Relaxed surfaces of LiCuO2 (P21/c)

Miller indices refer to the conventional cell with roughly a = 12.3 Å, b = 7.7 Å, c = 6.2 Å, beta = 99.2°. A slab's termination, or an adsorbate's site, needn't be the most stable one. Unless it was free, the lattice is the bulk crystal's, which may come from another functional.

A (301) slab (64 Cu, 64 Li and 128 O atoms), relaxed in r2SCAN+U with the first 93 atoms held:
256
Lattice="7.708 0 0 0 24.0279 0 0 0 26.7402" pbc="T T F"
O 7.61 20.612 11.159
O 5.671 23.11 11.289
Li 0 10.82 11.356
Cu 3.854 10.82 11.356
O 2.037 22.558 11.424
Li 0 22.834 11.356
Cu 3.854 22.834 11.356
O 0.098 1.028 11.554
Li 5.776 1.242 11.689
Cu 1.916 1.257 11.685
O 2.069 10.452 11.669
O 3.737 1.498 11.799
O 3.676 12.625 11.793
Cu 1.858 12.88 11.911
Li 3.882 3.607 12.017
Cu 0.017 3.727 12.005
O 1.844 3.986 11.953
Li 5.724 12.955 11.96
O 5.906 3.446 12.096
O 0.034 12.896 12.082
O 3.888 6.039 12.205
O 2.052 15.488 12.192
Li 1.87 5.98 12.327
O 5.698 14.949 12.334
Cu 3.871 15.208 12.283
Li 0.028 15.328 12.27
Cu 5.712 6.055 12.377
O 7.53 6.309 12.494
O 7.591 17.437 12.488
O 5.923 8.483 12.619
Li 1.922 17.693 12.599
Cu 5.77 17.678 12.602
O 3.952 17.907 12.733
Cu 0 8.115 12.931
Li 3.854 8.115 12.931
Cu 0 20.129 12.931
Li 3.854 20.129 12.931
O 5.891 20.405 12.863
O 1.817 19.853 12.999
O 3.756 22.351 13.129
O 1.785 7.747 13.243
Cu 1.938 22.58 13.259
Li 5.786 22.565 13.263
O 0.178 9.92 13.367
O 0.117 22.821 13.373
O 2.01 1.281 13.528
Cu 1.996 10.175 13.485
Li 5.838 10.25 13.534
Li 7.68 0.902 13.592
Cu 3.837 1.022 13.579
O 5.656 0.741 13.67
O 3.82 10.191 13.656
O 7.674 3.334 13.78
Li 3.826 12.623 13.844
O 1.802 12.784 13.766
Li 1.984 3.275 13.901
O 5.864 12.244 13.908
Cu 7.691 12.503 13.857
Cu 5.85 3.35 13.951
O 4.032 3.604 14.069
O 3.971 14.732 14.063
O 5.639 5.778 14.193
Li 1.932 14.988 14.173
Cu 5.792 14.973 14.176
O 7.61 15.202 14.307
O 5.671 17.7 14.437
Li 0 5.41 14.505
Cu 3.854 5.41 14.505
Li 0 17.424 14.505
Cu 3.854 17.424 14.505
O 2.037 17.148 14.573
O 0.098 19.646 14.703
O 2.069 5.042 14.817
Cu 1.916 19.875 14.834
Li 5.776 19.86 14.837
O 3.676 7.215 14.941
O 3.737 20.116 14.947
Cu 1.858 7.47 15.059
Li 5.724 7.545 15.109
O 1.844 22.604 15.102
O 0.034 7.486 15.23
O 5.906 22.064 15.244
Li 3.882 22.225 15.166
Cu 0.017 22.345 15.153
O 2.052 10.079 15.34
O 3.888 0.629 15.354
Cu 3.871 9.798 15.431
Li 0.028 9.918 15.418
Li 1.87 0.57 15.476
Cu 5.712 0.645 15.525
O 5.698 9.539 15.482
O 7.53 0.9 15.643
O 7.591 12.027 15.637
O 0.093 21.937 7.154
O 1.877 23.65 7.336
O 2.015 12.391 7.365
Li 0.051 12.453 7.407
O 3.748 21.53 7.414
Li 5.809 21.675 7.406
Cu 1.915 21.753 7.439
Cu 3.757 12.41 7.508
O 5.621 12.446 7.486
Cu 0.009 23.755 7.47
Li 1.779 14.308 7.646
O 7.547 14.351 7.554
Cu 5.725 1.911 7.735
O 3.899 2.256 7.653
Cu 5.757 14.345 7.749
Li 3.813 23.504 7.666
O 5.777 23.911 7.665
Li 2.009 1.686 7.845
O 5.729 3.783 7.826
O 3.889 14.409 7.826
O 7.639 1.592 7.872
Cu 3.898 4.087 8.032
O 5.662 16.181 8.015
O 0.068 6.406 8.083
O 1.986 4.344 8.243
Li 7.591 4.399 8.181
Cu 3.845 16.249 8.177
Cu 1.93 6.269 8.311
Li 7.642 16.162 8.341
O 3.857 5.975 8.462
O 1.846 8.104 8.504
O 2.012 16.239 8.51
O 3.758 18.051 8.546
Li 5.756 6.538 8.577
Cu 1.925 18.253 8.677
O 2.003 20.254 8.668
Cu 0.041 8.152 8.842
Li 3.966 9.116 8.849
O 3.892 11.131 8.83
Li 5.784 18.373 8.807
O 5.932 8.456 8.917
O 0.103 18.212 8.879
Cu 3.847 20.584 8.992
Li 1.829 11.63 9.123
O 5.694 20.523 9.095
Cu 5.678 11.628 9.207
Li 7.662 21.072 9.164
O 7.496 11.86 9.341
O 7.527 23.031 9.512
Cu 5.754 23.432 9.511
Li 1.838 23.498 9.615
O 3.897 23.471 9.616
O 1.824 1.37 9.818
Cu 7.691 1.503 9.782
Li 3.896 1.727 9.854
O 5.917 1.754 9.887
Cu 7.677 13.612 9.882
Li 3.878 13.751 9.992
O 5.868 13.841 9.95
Li 5.743 3.761 10.129
Cu 1.941 3.99 10.114
O 1.803 13.273 10.11
O 3.713 3.705 10.157
O 0.099 4.121 10.173
O 0.162 15.424 10.28
Li 5.824 15.743 10.349
Cu 3.855 6.086 10.387
Cu 1.971 15.73 10.357
Li 0.044 6.04 10.514
O 5.704 5.989 10.493
O 2.083 6.457 10.505
O 0.021 8.902 10.542
O 3.798 15.703 10.521
Li 2.035 8.43 10.737
O 5.881 17.719 10.737
Cu 0.01 17.927 10.705
Li 3.827 18.006 10.696
Cu 5.884 8.719 10.764
O 1.802 18.209 10.766
O 3.964 20.083 10.778
O 4.036 9.006 10.85
O 5.629 11.097 10.964
Li 1.928 20.211 11.037
Cu 5.785 20.418 10.986
O 5.934 3.086 15.811
Cu 5.769 12.245 15.793
Li 1.905 12.413 15.826
O 1.821 2.462 15.985
Cu 0.028 2.725 16.029
Li 3.878 2.726 16.025
O 3.958 12.58 15.991
O 5.873 15.061 16.046
Li 3.817 14.8 16.12
Cu 7.69 14.89 16.129
O 1.766 14.433 16.167
O 3.753 16.924 16.273
Cu 1.937 17.166 16.403
Li 5.798 17.287 16.403
O 0.143 17.462 16.439
O 0.208 4.527 16.518
Cu 2.033 4.667 16.605
Li 5.873 4.977 16.587
O 5.654 19.343 16.583
O 3.867 4.744 16.73
Li 7.668 19.428 16.654
Cu 3.877 19.574 16.701
O 2.036 19.814 16.672
O 5.921 6.89 16.859
O 1.836 7.278 16.941
Li 3.899 7.137 16.971
Cu 7.698 7.143 17.013
O 7.645 21.894 16.967
Li 1.847 9.205 17.116
Cu 5.797 21.864 17.124
O 3.932 9.197 17.179
O 7.575 9.605 17.237
Li 1.98 21.774 17.219
Cu 5.794 9.271 17.269
O 3.974 22.311 17.344
O 5.69 0.316 17.35
Li 0.075 0.322 17.576
Li 7.705 11.526 17.621
Cu 3.888 0.153 17.672
O 5.691 12.174 17.677
Cu 3.831 12.031 17.768
O 2.063 0.301 17.92
Li 5.606 14.273 17.87
O 3.843 1.968 18.031
O 1.991 12.179 18.025
Cu 1.916 14.812 18.013
O 0.056 14.894 17.997
Li 5.881 2.085 18.061
Cu 2.013 2.163 18.145
O 3.674 14.812 18.143
O 0.173 2.23 18.323
Li 3.956 16.81 18.303
O 1.833 16.971 18.269
O 2.138 4.139 18.428
Cu 7.683 17.056 18.392
Li 0.054 4.181 18.506
O 3.963 19.185 18.501
Cu 3.913 4.728 18.605
O 5.887 17.294 18.612
Li 1.993 19.142 18.655
Cu 5.797 19.141 18.703
O 7.646 19.108 18.84
O 5.686 5.019 18.9
O 7.655 7.053 18.929
O 5.917 21.068 18.872
Cu 5.745 6.87 19.042
Li 2.038 7.085 18.981
Cu 0.08 20.994 19.017
Li 3.733 21.15 18.99
O 3.934 6.856 19.113
O 5.854 8.842 19.114
O 1.813 21.093 19.122
Li 3.824 8.94 19.183
Cu 0.042 8.919 19.345
Cu 1.945 10.837 19.311
O 3.759 11.078 19.347
Li 5.787 10.969 19.378
O 1.871 8.983 19.614
O 0.13 10.739 19.61

A (031) slab (80 Cu, 80 Li and 160 O atoms), relaxed in r2SCAN+U with the first 144 atoms held:
320
Lattice="12.2487 0 0 -3.0485 20.0686 0 0 0 28.1592" pbc="T T F"
O 10.21 11.755 11.391
O 9.352 6.767 11.52
O 8.867 1.593 11.581
O 7.827 16.776 11.582
O 4.643 17.16 11.6
O 3.053 7.404 11.695
O 4.215 11.867 11.71
O -1.563 17.628 11.707
O 2.6 2.081 11.83
O 11.747 2.611 11.761
O 6.167 7.051 11.78
O 7.108 12.079 11.814
O 5.493 2.305 11.907
O 1.529 17.349 11.911
O -0.038 7.457 12.037
O 0.842 12.6 11.985
Li 9.916 3.299 12.139
Li 7.658 8.386 12.2
Cu 8.477 13.26 12.246
Li 5.391 13.46 12.248
Cu 6.922 3.406 12.258
Li 4.6 8.554 12.3
Cu 10.724 8.554 12.3
Cu 2.278 13.702 12.342
Li 6.134 18.399 12.252
Li 3.076 18.588 12.3
Cu 9.2 18.588 12.3
Li 0.018 18.777 12.348
Li 3.809 3.648 12.351
Cu 0.723 3.848 12.354
Li 1.542 8.722 12.4
Li -0.716 13.81 12.461
O 8.358 4.508 12.614
O 9.238 9.652 12.563
O 3.707 14.803 12.693
O 4.623 19.828 12.689
O 2.092 5.029 12.785
O 3.033 10.057 12.819
O 9.702 14.497 12.839
O 6.6 15.027 12.77
O 4.985 5.241 12.89
O 6.147 9.704 12.905
O 7.714 19.549 12.893
O 1.373 0.332 13.018
O 0.334 15.515 13.019
O 1.509 20.016 13
O -0.151 10.341 13.08
O 11.239 5.354 13.209
Cu 7.969 16.164 13.303
Cu 8.741 1.106 13.357
Li 9.408 6.106 13.431
Cu 6.414 6.266 13.423
Cu 7.217 11.127 13.389
Li 4.883 16.307 13.443
Cu 5.616 1.371 13.486
Li 11.741 1.371 13.486
Li 3.301 6.503 13.529
Cu 4.092 11.405 13.486
Li 10.216 11.405 13.486
Cu 1.77 16.545 13.549
Li -1.224 16.705 13.541
Cu 2.492 1.636 13.615
Cu 0.967 11.683 13.583
Cu 0.215 6.646 13.669
O 9.194 17.457 13.763
O 8.335 12.47 13.892
O 9.86 2.41 13.954
O 6.675 2.794 13.972
O 7.85 7.296 13.953
O 0.47 3.262 14.079
O 10.731 8.314 14.134
O 2.037 13.107 14.067
O 3.199 17.57 14.082
O 1.584 7.784 14.202
O 5.151 12.754 14.153
O 6.092 17.782 14.187
O 3.561 2.983 14.283
O 4.477 8.008 14.279
O -1.054 13.159 14.409
O -0.174 18.303 14.358
Li 8.9 9.001 14.511
Li 8.166 4.033 14.624
Cu 5.906 9.109 14.63
Li 6.642 14.089 14.572
Cu 7.461 18.962 14.618
Li 4.375 19.162 14.621
Li 5.108 4.222 14.672
Cu 11.233 4.222 14.672
Li 2.05 4.412 14.72
Li 2.793 9.351 14.724
Cu -0.293 9.551 14.726
Li 3.584 14.257 14.672
Cu 9.708 14.257 14.672
Cu 1.262 19.404 14.714
Li 0.526 14.424 14.772
Li -1.732 19.512 14.833
O 8.222 15.354 14.935
O 7.342 10.211 14.987
O 5.74 0.437 15.065
O 8.632 0.661 15.142
O 6.655 5.462 15.061
O 11.734 0.131 15.211
O 1.076 10.731 15.158
O 2.017 15.76 15.192
O 9.747 5.183 15.265
O 3.969 10.944 15.262
O 5.131 15.406 15.277
O 2.366 1.149 15.391
O 3.541 5.65 15.372
O 0.357 6.035 15.39
O -1.168 16.044 15.452
O 10.223 11.056 15.581
Cu 10.002 1.799 15.676
Cu 7.725 6.809 15.73
Li 6.915 1.941 15.815
Li 8.392 11.809 15.803
Cu 5.398 11.969 15.796
Cu 6.2 16.83 15.761
Cu 3.803 2.179 15.921
Li 0.809 2.339 15.914
Cu 4.6 7.074 15.858
Li 10.724 7.074 15.858
Li 2.285 12.206 15.901
Cu 3.076 17.108 15.858
Li 9.2 17.108 15.858
Cu 1.475 7.339 15.987
Cu -0.802 12.349 16.041
Cu -0.049 17.386 15.955
O 11.226 3.091 16.135
O 8.844 8.113 16.327
O 5.659 8.497 16.345
O 6.834 12.999 16.325
O 7.319 18.173 16.265
O 1.021 18.81 16.439
O 5.231 3.204 16.454
O -0.546 8.965 16.452
O 9.715 14.016 16.506
O 4.135 18.456 16.525
O 8.124 3.416 16.559
O 0.568 13.487 16.574
O 1.858 3.937 16.73
O 2.545 8.685 16.656
O 3.461 13.711 16.651
O -2.071 18.862 16.781
O 9.117 1.072 7.199
O 2.726 1.357 7.335
Cu 10.462 2.111 7.694
Li 1.257 2.452 7.827
Cu 3.842 2.663 7.862
O 2.517 3.994 8.007
O -0.468 3.274 8.122
O 5.029 4.034 8.111
O 3.895 14.352 8.219
O 0.33 9.212 8.41
O -1.351 19.14 8.359
O 4.48 19.068 8.363
Li 0.859 4.801 8.622
O -2.007 14.142 8.556
Cu 6.073 19.987 8.606
Cu 3.075 0.191 8.69
Cu 6.177 0.21 8.703
Cu 3.738 5.208 8.681
Cu 5.307 15.147 8.78
Li 2.354 15.415 8.795
O 10.675 0.78 8.94
O 4.647 1.25 8.87
Li 6.533 5.213 8.857
Li -1.214 10.141 8.863
Li 8.68 15.237 8.89
Li 0.241 0.171 8.987
Cu 1.32 10.482 8.999
Cu -0.969 15.472 9.137
O 6.893 15.98 9.202
O -2.411 16.796 9.31
O 5.046 6.348 9.365
O 2.41 6.443 9.353
O -0.552 11.852 9.366
O 7.299 1.569 9.537
O 0.541 16.469 9.471
O 7.885 6.584 9.551
O 2.487 11.734 9.586
O 3.346 16.804 9.6
O 0.994 1.848 9.701
Li 3.718 13.157 9.724
Li 7.792 17.619 9.778
Li 5.57 2.964 9.932
Cu 3.598 7.776 9.936
Li 6.342 7.955 9.901
Cu 10.257 12.876 9.917
Cu 4.687 17.992 9.913
Cu -1.318 18.178 9.917
Li 8.62 2.908 10.007
Cu 11.699 2.955 9.969
O 7.919 9.373 9.979
Li 0.879 13.024 10.038
Cu 9.065 7.872 10.073
Li 0.214 8.257 10.09
Li 7.086 12.935 10.118
Li 1.71 18.052 10.1
O 6.282 18.908 10.101
Li 2.382 3.265 10.245
O 10.23 3.985 10.271
O 4.732 9.054 10.308
O 5.619 14.113 10.283
O 0.123 19.325 10.277
O 10.58 8.833 10.424
O 7.1 4.105 10.512
O 8.718 13.829 10.501
O 4.038 4.291 10.648
O 0.934 4.602 10.647
O 2.48 14.378 10.635
O -0.363 14.482 10.604
O 2.923 19.613 10.627
O 1.339 9.806 10.693
O 9.208 19.723 10.843
Cu 8.977 10.521 10.903
Li 10.404 0.389 11.044
Cu 8.176 5.485 11.029
Cu 6.704 15.481 10.978
Cu 7.386 0.623 11.075
Li 4.402 0.705 11.135
Cu 5.073 5.697 11.131
Cu 2.136 5.88 11.144
Cu 3.541 15.787 11.136
Li 11.021 5.584 11.246
Li 5.591 10.523 11.213
Cu 2.791 10.848 11.171
Li -0.238 11.059 11.208
Cu 0.537 15.938 11.237
Li 9.657 15.919 11.237
Cu 1.229 0.966 11.305
Li 5.908 19.532 16.823
Li 7.371 9.719 16.872
Li 7.86 14.702 16.919
Cu 9.509 4.56 16.966
Li 6.372 4.745 17.018
Cu 3.435 4.878 17.023
Li 4.217 9.705 16.987
Cu 4.878 14.803 17.011
Li 1.886 14.911 17.044
Cu 8.695 19.937 17.028
Li -0.406 20.004 17.011
Cu 10.199 9.921 17.062
Li 1.085 10.201 17.085
Cu -1.328 15.266 17.136
Li 2.432 20.057 17.142
O 10.227 0.93 17.287
Li 0.388 5.17 17.257
O 4.83 6.019 17.358
O 5.554 11.111 17.416
O 6.295 15.915 17.372
O 10.758 5.827 17.484
O 3.991 1.387 17.588
O 7.534 6.411 17.552
O 8.742 10.874 17.575
O 2.919 16.659 17.624
O -0.545 11.627 17.721
O -0.136 16.607 17.651
O 1.31 6.893 17.79
O 0.523 1.965 18.046
Li -0.386 7.869 18.022
Cu 6.754 12.306 18.05
O 9.203 16.673 18.021
O 6.566 1.497 18.085
Li 5.766 7.531 18.077
Cu 8.942 7.493 18.073
Li 9.755 12.571 18.143
Cu 4.393 17.645 18.149
Cu 8.107 2.542 18.248
O 2.283 11.609 18.159
Cu 2.02 2.925 18.332
Cu 2.903 7.778 18.294
Cu 0.677 12.798 18.345
Li 1.346 17.749 18.32
Cu 5.059 2.75 18.382
Li 11.28 3.066 18.388
Cu 3.323 13.022 18.425
Li 7.496 17.537 18.391
O 10.197 8.719 18.481
Cu -1.848 17.945 18.463
O 9.4 3.792 18.63
O 3.527 3.934 18.649
O 8.02 13.464 18.592
O 5.872 18.631 18.575
O 4.399 8.742 18.683
O 4.569 14.302 18.763
O 8.78 19.609 18.816
O -1.499 14.69 18.867
O 6.094 4.096 18.989
O 1.698 14.096 19.05
Cu 1.037 0.582 19.167
O -0.052 4.696 19.237
Li 7.851 5.083 19.183
O -0.847 19.198 19.242
Li 9.94 0.34 19.274
Cu 10.697 5.598 19.292
Li 5.154 10.398 19.268
O 2.233 19.532 19.322
Li 4.55 5.386 19.389
Li 0.348 15.545 19.441
Li 3.015 15.542 19.429
Li 5.931 15.535 19.393
Li 3.627 0.415 19.463
Li 1.497 5.777 19.513
Cu 9.134 15.499 19.456
Cu 6.846 0.458 19.572
O 9.186 6.514 19.599
O 8.335 1.482 19.707
O 2.256 1.782 19.735
O 3.136 6.664 19.664
O 6.531 11.823 19.809
O 7.571 16.26 19.888
O 4.474 16.96 19.913
O 1.697 16.879 20.006
Cu 7.729 13.09 20.313
Cu 2.888 18.119 20.375
Cu 5.654 18.316 20.465
O 8.914 14.255 20.787
O 6.812 19.442 20.927
O 4.062 19.37 20.997

A (230) slab (80 Cu, 80 Li and 160 O atoms), relaxed in r2SCAN+U with the first 118 atoms held:
320
Lattice="6.2595 0 0 -0.294 39.3998 0 0 0 25.9448" pbc="T T F"
Cu 0.36 11.736 11.049
Cu 2.171 1.899 11.106
Cu 5.301 1.908 11.127
Li 1.681 6.79 11.102
Cu 4.921 6.854 11.125
Cu 2.983 16.684 11.114
Li 6.112 16.684 11.114
Cu 2.475 21.578 11.052
Cu 1.044 26.514 11.104
Li 4.284 26.578 11.126
Cu 0.665 31.46 11.102
Cu 3.794 31.469 11.122
Cu 2.836 36.384 11.114
Li 5.965 36.384 11.114
Cu 3.49 11.79 11.176
Cu 5.605 21.632 11.18
O 1.514 10.391 11.542
O 3.492 20.125 11.61
O 1.569 29.952 11.636
O 6.207 0.394 11.669
O -0.031 5.697 11.725
O 4.292 15.536 11.708
O 2.277 25.304 11.674
O 3.077 0.459 11.821
O 4.643 10.502 11.803
O 0.362 20.223 11.839
O 4.699 30.038 11.838
O 4.536 34.859 11.799
O 1.495 35.271 11.781
O 2.815 5.277 11.882
O 0.879 15.132 11.902
O 5.318 25.006 11.958
Li 4.377 38.584 12.211
Li 0.994 4.053 12.296
Cu 4.124 4.053 12.296
Li 0.447 8.878 12.277
Cu 2.185 13.897 12.318
Li 5.425 13.925 12.257
Li 1.791 18.832 12.3
Li 4.921 18.828 12.291
Li 0.847 23.753 12.296
Cu 3.977 23.753 12.296
Li -0.097 28.675 12.293
Li 3.033 28.679 12.301
Li 2.528 33.582 12.336
Cu 5.768 33.609 12.275
Li 1.248 38.629 12.316
Li 3.577 8.923 12.382
O 2.636 22.501 12.635
O 5.433 2.829 12.711
O 0.816 32.375 12.691
O 5.171 7.648 12.772
O 0.2 12.236 12.812
O 3.418 12.647 12.794
O 3.255 17.469 12.755
O 1.332 27.284 12.754
O 3.311 37.004 12.79
O 2.02 2.41 12.868
O 2.041 7.713 12.924
O 5.677 22.202 12.919
O 3.662 31.97 12.885
O 0.125 17.555 12.957
O 4.462 27.381 12.983
O 0.181 37.115 13.051
Cu 2.349 25.875 13.413
Cu 4.464 35.716 13.417
Li 0.307 1.316 13.491
Cu 3.327 1.253 13.468
Cu 2.947 6.199 13.466
Cu 6.077 6.208 13.487
Li 1.988 11.123 13.479
Cu 5.118 11.123 13.479
Cu 1.03 16.046 13.491
Cu 4.159 16.038 13.471
Li 3.67 20.929 13.467
Cu 0.65 20.992 13.489
Cu 5.479 25.929 13.541
Li 1.841 30.823 13.479
Cu 4.971 30.823 13.479
Cu 1.334 35.771 13.544
O 3.502 24.53 13.906
O 4.559 0.043 14.038
O 3.852 4.691 14
O 1.936 14.533 14.033
O 5.48 34.264 13.974
O 3.777 10.01 14.146
O 1.957 19.836 14.089
O 0.021 29.675 14.073
O 0.722 4.777 14.202
O 0.559 9.598 14.163
O 5.065 14.597 14.185
O 4.803 19.416 14.247
O 0.372 24.641 14.167
O 2.351 34.361 14.204
O 2.867 29.271 14.266
O 1.047 39.145 14.322
Cu 1.792 8.348 14.64
Li 0.4 13.323 14.575
Li 2.435 23.016 14.642
Li 1.154 28.064 14.621
Li 2.186 3.414 14.657
Li 5.316 3.417 14.666
Li 4.811 8.32 14.701
Li 3.53 13.367 14.68
Li 2.983 18.192 14.661
Cu 6.112 18.192 14.661
Li 5.565 23.061 14.747
Cu 4.174 28.036 14.682
Li 0.65 32.966 14.656
Li 3.78 32.97 14.665
Li 2.836 37.892 14.661
Cu 5.965 37.892 14.661
O 4.625 36.639 15
O 3.615 2.023 15.118
O 3.098 7.113 15.056
O 1.162 16.968 15.075
O 0.9 21.786 15.137
O 5.244 31.607 15.12
O 0.932 21.346 7.198
O 0.785 1.374 7.295
O 0.123 6.233 7.316
O 5.225 11.247 7.259
O 4.587 16.133 7.278
O 2.575 25.962 7.277
O 2.236 30.824 7.398
O 1.153 35.833 7.361
Li 5.431 0.313 7.591
Li 2.13 19.907 7.636
Li 0.636 29.762 7.618
Li 2.066 0.007 7.683
Li 4.791 5.013 7.694
Li 0.188 9.9 7.708
Li 2.953 14.879 7.677
Li 5.91 20.094 7.682
Li 1.03 24.668 7.667
Li 3.768 29.777 7.708
Li 2.679 34.53 7.72
Cu 1.4 5.056 7.811
Li 3.875 10.075 7.773
Cu 5.812 14.906 7.784
Cu 3.828 24.748 7.784
Cu -0.141 34.637 7.855
O 0.039 3.805 8.049
O 2.931 4.118 8.033
O 4.425 13.692 8.035
O 1.065 13.951 8.038
O 5.23 28.611 7.981
O 4.642 33.645 8.007
O 3.503 38.531 7.985
O 0.78 18.676 8.066
O 5.302 23.788 8.059
O 2.428 8.908 8.241
O 5.104 8.434 8.276
O 3.392 18.367 8.339
O 2.468 23.434 8.278
O 1.257 33.275 8.252
O 0.044 38.272 8.28
O 1.43 28.169 8.384
Cu 4.896 17.292 8.642
Cu 2.921 27.111 8.645
Cu 4.474 37.206 8.646
Cu 1.063 2.45 8.68
Cu 0.361 7.403 8.685
Cu 3.538 7.476 8.717
Cu 5.445 12.323 8.656
Cu 1.763 17.322 8.687
Cu 1.008 22.186 8.744
Cu -0.179 27.175 8.657
Cu 2.498 31.966 8.733
Li 1.93 12.378 8.85
Li 4.167 22.39 8.813
Li 5.661 32.2 8.785
Cu 1.247 36.913 8.812
Li 3.765 2.549 8.862
O 0.198 16.308 8.919
O 4.485 26.149 8.887
O 1.984 6.461 8.992
O 5.409 35.743 9.158
O 0.382 11.124 9.311
O 2.292 1.284 9.381
O 5.778 21.134 9.368
O 3.907 30.929 9.358
O 2.477 35.727 9.441
O 5.14 0.998 9.544
O 4.579 6.074 9.477
O 2.754 15.911 9.463
O 2.491 20.666 9.455
O 0.782 25.74 9.455
O 3.315 10.892 9.582
O 0.367 30.465 9.585
Li 3.003 4.764 9.892
Cu 2.017 9.599 9.925
Li 1.159 14.627 9.878
Cu 3.607 19.327 9.947
Li 5.611 24.425 9.887
Li 4.931 29.252 9.93
Li 4.303 34.176 9.878
Li 3.194 39.201 9.867
Li 5.914 4.461 10.031
Li 4.012 14.318 10.016
Li 0.494 19.356 9.974
Li 2.204 24.343 9.962
Cu 1.619 29.167 9.974
Cu -0.117 39.11 9.954
Li 5.046 9.475 10.072
Li 1.351 34.082 10.06
O 0.645 8.384 10.222
O 3.099 28.088 10.223
O 5.045 18.214 10.252
O 1.272 3.319 10.36
O 5.61 13.141 10.37
O 2.843 32.864 10.387
O 1.115 37.851 10.415
O 1.235 22.833 10.478
O 4.13 37.524 10.488
O 4.368 3.4 10.581
O 2.465 13.238 10.614
O 6 32.974 10.582
O 3.701 8.105 10.725
O 1.643 17.825 10.728
O 4.456 22.99 10.701
O 5.961 27.667 10.716
O 5.852 6.699 15.239
O 5.575 11.737 15.15
O 3.939 16.561 15.222
O 2.147 26.408 15.179
O 5.334 26.722 15.207
O 4.001 21.847 15.319
O 1.29 36.301 15.301
O 0.391 2.081 15.397
O 2.471 11.849 15.425
O 2.011 31.653 15.381
Li 2.342 15.527 15.587
Li 3.764 25.368 15.604
Cu 4.675 0.605 15.8
Li 4.04 5.443 15.84
Cu 0.918 5.61 15.842
Cu 0.528 10.517 15.762
Cu 4.941 20.352 15.84
Cu 0.861 25.241 15.832
Cu 3.067 30.228 15.841
Li 5.667 35.019 15.804
Cu 2.605 35.178 15.847
Cu 1.549 0.73 15.854
Cu 3.585 10.48 15.941
Cu 5.11 15.331 15.87
Cu 1.819 20.35 15.864
Cu -0.136 30.177 15.854
O 2.292 4.483 16.306
O 1.593 9.078 16.337
O 3.972 34.029 16.305
O 5.509 38.625 16.319
O 5.937 18.87 16.372
O 4.002 28.735 16.39
O 2.369 38.813 16.441
O -0.004 14.093 16.493
O 2.593 23.818 16.494
O 6.028 23.942 16.548
O 4.618 9.06 16.639
O 2.769 18.933 16.593
O 0.806 28.772 16.608
O 3.507 13.807 16.668
O 0.514 33.454 16.718
O 5.088 3.853 16.75
Li 5.157 12.591 16.927
Li 1.052 22.613 16.938
Li 5.083 32.318 16.922
Li 4.417 37.05 16.942
Li 3.514 2.675 16.957
Cu 0.393 2.928 17.043
Li 3.197 7.651 16.959
Cu 2.044 12.731 16.985
Li 1.347 17.739 16.984
Cu 3.94 22.702 16.967
Li 5.543 27.53 17.014
Cu 2.034 32.483 17.022
Li 0.126 8.077 17.161
O 0.638 11.532 17.323
Li 4.491 17.83 17.261
O 3.337 31.281 17.342
Li 1.285 37.439 17.251
O 1.685 1.703 17.421
O 0.821 6.421 17.496
O 4.92 21.236 17.497
Li 2.708 27.609 17.45
O 2.609 36.071 17.465
O 4.525 1.026 17.614
O 4.99 15.984 17.611
O 1.725 20.941 17.619
O 1.01 25.879 17.6
O 5.916 30.669 17.643
O 3.556 11.006 17.72
O 3.886 5.997 17.896
Cu 0.514 15.178 17.905
Cu 5.468 25.043 17.922
O 5.519 35.551 17.909
Cu 5.544 5.184 18.037
Cu 3.206 15.152 17.979
Cu 2.741 25.058 18.008
Cu 3.01 0.101 18.114
Li 0.11 0.265 18.094
Cu 2.322 5.047 18.109
Cu 3.284 20.045 18.077
Cu 1.125 29.727 18.131
Cu 3.948 34.605 18.121
Cu 0.906 34.73 18.066
Cu 5.005 10.006 18.163
Li 1.646 10.147 18.179
Li -0.07 20.007 18.221
O 4.187 26.408 18.179
Li 4.091 29.816 18.252
O 1.804 13.978 18.387
O 1.829 16.45 18.352
O 4.122 23.862 18.433
O 0.734 4.083 18.495
O 2.387 33.635 18.485
O 4.544 19.054 18.718
O 0.1 9.158 18.773
O 2.469 28.915 18.793
O 1.345 38.678 18.756
